Relaxed structures from a DFT study of perovskite PbTiO3; (001) film at -3% biaxial strain

They can include metastable forms, forms that only their symmetry keeps from distorting, and reference structures, such as a clean host or a free molecule. Many lattices were held, and may come from another functional. Learned potentials proposed many of the starting structures, and made any amorphous part.

A crystal, started in the perovskite structure (PbTiO3), relaxed in PBEsol while clamped as a (001) film:
{"group": "P4mm", "cell": {"a": 3.871, "c": 4.227}, "sites": [["O", "1a", 0, 0, 0.0425], ["O", "2c", 0, 0.5, 0.5452], ["Pb", "1b", 0.5, 0.5, 0.9201], ["Ti", "1a", 0, 0, 0.4596]]}

A crystal, started in the perovskite structure (PbTiO3), relaxed in r2SCAN+rVV10 while clamped as a (001) film:
{"group": "P4mm", "cell": {"a": 3.866, "c": 4.244}, "sites": [["O", "1a", 0, 0, 0.0432], ["O", "2c", 0, 0.5, 0.5455], ["Pb", "1b", 0.5, 0.5, 0.9203], ["Ti", "1a", 0, 0, 0.4582]]}

A crystal, started in the perovskite structure (PbTiO3), relaxed in LDA while clamped as a (001) film:
{"group": "P4mm", "cell": {"a": 3.805, "c": 4.202}, "sites": [["O", "1a", 0, 0, 0.0383], ["O", "2c", 0, 0.5, 0.5454], ["Pb", "1b", 0.5, 0.5, 0.9252], ["Ti", "1a", 0, 0, 0.4585]]}
